Relaxed crystal structures

MgSnTe2 (P-3m1), relaxed in r2SCAN+rVV10:
{"group": "P-3m1", "cell": {"a": 4.328, "c": 7.263}, "sites": [["Mg", "1a", 0, 0, 0], ["Sn", "1b", 0, 0, 0.5], ["Te", "2d", "1/3", "2/3", 0.2267]]}

MgGe2Te3 (P-3m1), relaxed in r2SCAN+rVV10:
{"group": "P-3m1", "cell": {"a": 4.219, "c": 10.274}, "sites": [["Mg", "1a", 0, 0, 0], ["Ge", "2d", "1/3", "2/3", 0.3355], ["Te", "1b", 0, 0, 0.5], ["Te", "2d", "1/3", "2/3", 0.8349]]}

Tl4MgTe3 (I4/mcm), relaxed in r2SCAN+rVV10:
{"group": "I4/mcm", "cell": {"a": 8.736, "c": 12.74}, "sites": [["Mg", "4c", 0, 0, 0], ["Tl", "16l", 0.1447, 0.6447, 0.1626], ["Te", "4a", 0, 0, 0.25], ["Te", "8h", 0.3321, 0.8321, 0]]}

MgHgTe2 (Pmc21), relaxed in r2SCAN+rVV10:
{"group": "Pmc2_1", "cell": {"a": 4.601, "b": 7.879, "c": 7.518}, "sites": [["Mg", "2a", 0, 0.3321, 0], ["Hg", "2b", 0.5, 0.832, 0.0029], ["Te", "2a", 0, 0.3368, 0.3706], ["Te", "2b", 0.5, 0.8289, 0.3793]]}

Ca3MgTe4 (Pm-3m), relaxed in r2SCAN:
{"group": "Pm-3m", "cell": {"a": 6.29}, "sites": [["Mg", "1a", 0, 0, 0], ["Ca", "3c", 0, 0.5, 0.5], ["Te", "3d", 0.5, 0, 0], ["Te", "1b", 0.5, 0.5, 0.5]]}

Ca3MgTe4 (I4/mmm), relaxed in r2SCAN:
{"group": "I4/mmm", "cell": {"a": 6.307, "c": 12.501}, "sites": [["Mg", "2a", 0, 0, 0], ["Ca", "2b", 0, 0, 0.5], ["Ca", "4d", 0, 0.5, 0.25], ["Te", "4c", 0, 0.5, 0], ["Te", "4e", 0, 0, 0.2389]]}

Ca3MgTe4 (I4/mmm), relaxed in r2SCAN:
{"group": "I4/mmm", "cell": {"a": 6.3, "c": 25.054}, "sites": [["Mg", "4e", 0, 0, 0.1235], ["Ca", "4e", 0, 0, 0.3732], ["Ca", "4c", 0, 0.5, 0], ["Ca", "4d", 0, 0.5, 0.25], ["Te", "2a", 0, 0, 0], ["Te", "2b", 0, 0, 0.5], ["Te", "4e", 0, 0, 0.2431], ["Te", "8g", 0, 0.5, 0.125]]}

Ca3MgTe4 (I4/mmm), relaxed in r2SCAN+rVV10:
{"group": "I4/mmm", "cell": {"a": 6.267, "c": 24.932}, "sites": [["Mg", "4e", 0, 0, 0.1233], ["Ca", "4e", 0, 0, 0.3731], ["Ca", "4c", 0, 0.5, 0], ["Ca", "4d", 0, 0.5, 0.25], ["Te", "2a", 0, 0, 0], ["Te", "2b", 0, 0, 0.5], ["Te", "4e", 0, 0, 0.2431], ["Te", "8g", 0, 0.5, 0.125]]}
